Relaxed crystal structures

CuAlN (I-42d), relaxed in r2SCAN:
{"group": "I-42d", "cell": {"a": 6.751, "c": 6.085}, "sites": [["Cu", "8c", 0, 0, 0.315], ["Al", "8d", 0.8061, 0.25, 0.125], ["N", "8d", 0.0918, 0.25, 0.125]]}

CuAlNF (I-42d), relaxed in r2SCAN:
{"group": "I-42d", "cell": {"a": 4.244, "c": 23.462}, "sites": [["Cu", "4a", 0, 0, 0], ["Cu", "4b", 0, 0, 0.5], ["Al", "8d", 0.2107, 0.25, 0.125], ["N", "8c", 0, 0, 0.0774], ["F", "8c", 0, 0, 0.5891]]}

ScNbCu2Al2 (I-42d), relaxed in r2SCAN:
{"group": "I-42d", "cell": {"a": 5.904, "c": 11.833}, "sites": [["Sc", "4a", 0, 0, 0], ["Nb", "4b", 0, 0, 0.5], ["Cu", "8d", 0.26, 0.25, 0.125], ["Al", "8c", 0, 0, 0.2507]]}

ZrTiCu2Al2 (I-42d), relaxed in r2SCAN:
{"group": "I-42d", "cell": {"a": 5.904, "c": 11.787}, "sites": [["Zr", "4a", 0, 0, 0], ["Ti", "4b", 0, 0, 0.5], ["Cu", "8d", 0.2613, 0.25, 0.125], ["Al", "8c", 0, 0, 0.2516]]}

CuAlSe2 (I-42d), relaxed in r2SCAN:
{"group": "I-42d", "cell": {"a": 5.595, "c": 11.048}, "sites": [["Cu", "4a", 0, 0, 0], ["Al", "4b", 0, 0, 0.5], ["Se", "8d", 0.2526, 0.25, 0.125]]}
